Relaxed structures: I-42d CuPN2(110) on Pmn21 Cu2CdSiSe4(010)

2 cells of CuPN2(110) on 1 of Cu2CdSiSe4(010), with [1-10] along [001]; the film is strained by +4.2% and +4.2% in the plane and −2.7% along its normal. The learned potential PET-MAD placed the film on the substrate, for up to three pairs of terminations. DFT then relaxed up to 6 Å on each side of the interface, with the rest of the substrate held and the rest of the film rigid, and the same atoms of each slab alone.

The interface (8 Cd, 40 Cu, 48 N, 24 P, 32 Se and 8 Si atoms), relaxed in r2SCAN+rVV10:
160
Lattice="6.5564 0 0 0 7.9889 0 0 0 57.6" pbc="T T F"
Se 5.717 2.194 6.715
Se 5.72 5.81 6.719
Se 2.246 3.993 7.543
Cu 3.556 2.037 7.552
Cu 3.555 5.947 7.558
Si 6.499 4 7.87
Cd 6.414 0.011 8.055
Se 2.561 -0.001 8.153
Cd 3.244 3.994 10.049
Se 5.91 3.996 10.106
Si 3.233 0.001 10.337
Se 5.517 0 10.538
Cu 0 2.005 11.289
Cu 0 5.984 11.289
Se 2.387 1.82 11.418
Se 2.387 6.169 11.418
Se 5.665 2.175 13.542
Se 5.665 5.814 13.542
Cu 3.278 1.989 13.671
Cu 3.278 6 13.671
Se 2.24 3.994 14.463
Si 6.504 3.994 14.663
Cd 6.533 0 14.834
Se 2.626 0 14.856
Cd 3.255 3.994 16.9
Se 5.904 3.994 16.878
Si 3.226 0 17.071
Se 5.519 0 17.271
Cu 0 2.005 18.063
Cu 0 5.984 18.063
Se 2.387 1.82 18.192
Se 2.387 6.169 18.192
Se 5.665 2.175 20.316
Se 5.665 5.814 20.316
Cu 3.278 1.989 20.445
Cu 3.278 6 20.445
Se 2.24 3.994 21.237
Si 6.504 3.994 21.437
Se 2.626 0 21.63
Cd 6.533 0 21.608
Cd 3.255 3.994 23.674
Se 5.904 3.994 23.652
Si 3.226 0 23.845
Se 5.519 0 24.046
Cu 0 2.005 24.838
Cu 0 5.984 24.838
Se 2.387 1.82 24.967
Se 2.387 6.169 24.967
Se 5.665 2.175 27.091
Se 5.665 5.814 27.091
Cu 3.267 1.984 27.23
Cu 3.29 6.024 27.207
Se 2.23 4.018 27.974
Si 6.495 3.994 28.199
Cd 6.555 0.015 28.391
Se 2.653 7.98 28.426
Cd 3.229 3.916 30.403
Se 5.84 3.875 30.397
Si 3.254 0.075 30.654
Se 5.526 7.699 30.818
Se 2.197 1.85 31.615
Se 2.34 6.154 31.673
Cu 6.13 1.8 31.781
Cu 0.246 5.183 32.182
Cu 5.986 7.492 33.334
Cu 2.509 3.198 33.63
N 0.661 3.962 33.639
P 5.943 2.927 33.717
N 4.108 7.853 33.66
P 2.795 7.063 33.889
N 4.502 3.782 33.999
N 1.311 7.828 34.034
N 6.159 1.822 35.034
N 2.851 5.765 34.972
Cu 0.928 5.027 35.229
P 0.943 0.85 35.287
Cu 4.239 0.96 35.271
P 4.229 4.801 35.252
N 2.263 1.83 35.545
N 5.536 5.768 35.562
N 3.858 3.828 36.576
N 0.587 7.807 36.575
Cu 5.835 2.748 36.798
P 2.536 2.841 36.816
Cu 2.539 6.738 36.775
P 5.808 6.816 36.804
N 1.187 3.81 37.062
N 4.464 7.79 37.062
N 2.836 1.814 38.105
N 6.116 5.811 38.11
Cu 0.891 0.784 38.347
P 4.164 0.825 38.338
P 0.884 4.823 38.342
Cu 4.175 4.772 38.349
N 5.498 1.81 38.595
N 2.219 5.805 38.595
N 0.581 3.805 39.624
N 3.859 7.8 39.624
Cu 2.532 2.793 39.869
P 5.81 2.82 39.875
P 2.532 6.814 39.875
Cu 5.81 6.788 39.869
N 4.473 3.79 40.135
N 1.195 7.785 40.135
N 6.11 1.791 41.147
N 2.832 5.785 41.147
P 0.893 0.823 41.406
Cu 4.175 0.797 41.41
Cu 0.897 4.792 41.41
P 4.171 4.818 41.406
N 2.219 1.81 41.657
N 5.498 5.805 41.657
N 3.859 3.805 42.686
N 0.581 7.8 42.686
P 2.532 2.82 42.937
Cu 5.81 2.793 42.931
Cu 2.532 6.788 42.931
P 5.81 6.814 42.937
N 1.195 3.79 43.196
N 4.473 7.785 43.196
N 2.832 1.791 44.209
N 6.11 5.785 44.209
Cu 0.897 0.797 44.472
P 4.171 0.823 44.468
P 0.893 4.818 44.468
Cu 4.175 4.792 44.472
N 5.498 1.81 44.718
N 2.219 5.805 44.718
N 0.581 3.805 45.747
N 3.859 7.8 45.747
Cu 2.532 2.793 45.992
P 5.81 2.82 45.998
P 2.532 6.814 45.998
Cu 5.81 6.788 45.992
N 4.464 3.792 46.229
N 1.186 7.786 46.229
N 6.108 1.808 47.286
N 2.83 5.803 47.286
P 0.886 0.812 47.517
P 4.164 4.807 47.517
Cu 4.173 0.815 47.556
Cu 0.894 4.809 47.556
N 2.228 1.787 47.743
N 5.507 5.781 47.743
N 3.854 3.801 48.783
N 0.576 7.795 48.783
P 2.54 2.809 49.043
P 5.819 6.804 49.043
Cu 5.743 2.736 49.174
Cu 2.465 6.73 49.174
N 1.128 3.69 49.333
N 4.407 7.684 49.333
P 4.444 1.148 50.155
P 1.166 5.142 50.155
N 2.92 1.798 50.297
N 6.198 5.793 50.297
Cu 0.979 1.259 50.636
Cu 4.257 5.253 50.636
N 5.687 1.647 50.926
N 2.409 5.642 50.926

The strained slab of I-42d CuPN2(110) alone (24 Cu, 48 N and 24 P atoms), relaxed in r2SCAN+rVV10:
96
Lattice="6.5564 0 0 0 7.9889 0 0 0 30.72" pbc="T T F"
N 0.784 3.65 6.551
N 4.062 7.645 6.551
Cu 2.651 3.304 6.776
Cu 5.929 7.299 6.776
N 4.562 3.804 7.207
N 1.284 7.798 7.207
P 6.096 3.168 7.357
P 2.817 7.163 7.357
N 6.059 1.704 8.175
N 2.781 5.698 8.175
Cu 4.132 0.756 8.294
Cu 0.854 4.75 8.294
P 0.905 0.812 8.473
P 4.184 4.806 8.473
N 2.205 1.791 8.76
N 5.483 5.785 8.76
N 3.855 3.785 9.764
N 0.577 7.779 9.764
P 2.518 2.809 10.008
Cu 5.817 2.839 9.983
Cu 2.539 6.834 9.983
P 5.796 6.804 10.008
N 1.191 3.811 10.245
N 4.469 7.805 10.245
N 2.841 1.806 11.299
N 6.119 5.8 11.299
Cu 0.878 0.768 11.542
P 4.173 0.829 11.533
P 0.894 4.824 11.533
Cu 4.156 4.763 11.542
N 5.511 1.808 11.78
N 2.232 5.803 11.78
N 0.594 3.803 12.809
N 3.872 7.798 12.809
Cu 2.545 2.791 13.054
P 5.823 2.818 13.06
P 2.545 6.813 13.06
Cu 5.823 6.786 13.054
N 4.486 3.789 13.319
N 1.208 7.783 13.319
N 6.123 1.789 14.332
N 2.845 5.783 14.332
P 0.906 0.821 14.591
Cu 4.188 0.795 14.595
Cu 0.91 4.79 14.595
P 4.184 4.816 14.591
N 2.232 1.808 14.841
N 5.511 5.803 14.841
N 3.872 3.803 15.871
N 0.594 7.798 15.871
P 2.545 2.818 16.122
Cu 5.823 2.791 16.116
Cu 2.545 6.786 16.116
P 5.823 6.813 16.122
N 1.208 3.789 16.381
N 4.486 7.783 16.381
N 2.845 1.789 17.393
N 6.123 5.783 17.393
Cu 0.91 0.795 17.656
P 4.184 0.821 17.653
P 0.906 4.816 17.653
Cu 4.188 4.79 17.656
N 5.511 1.808 17.903
N 2.232 5.803 17.903
N 0.594 3.803 18.932
N 3.872 7.798 18.932
Cu 2.545 2.791 19.177
P 5.823 2.818 19.183
P 2.545 6.813 19.183
Cu 5.823 6.786 19.177
N 4.477 3.79 19.414
N 1.199 7.785 19.414
N 6.121 1.806 20.471
N 2.843 5.801 20.471
P 0.899 0.81 20.702
Cu 4.186 0.813 20.741
Cu 0.907 4.807 20.741
P 4.177 4.805 20.702
N 2.241 1.785 20.928
N 5.52 5.779 20.928
N 3.867 3.799 21.968
N 0.589 7.793 21.968
P 2.553 2.807 22.228
P 5.832 6.802 22.228
Cu 5.756 2.734 22.359
Cu 2.478 6.728 22.359
N 1.141 3.688 22.518
N 4.42 7.682 22.518
P 4.457 1.146 23.34
P 1.179 5.14 23.34
N 2.933 1.796 23.481
N 6.211 5.791 23.481
Cu 0.992 1.257 23.821
Cu 4.27 5.251 23.821
N 5.7 1.645 24.111
N 2.422 5.64 24.111
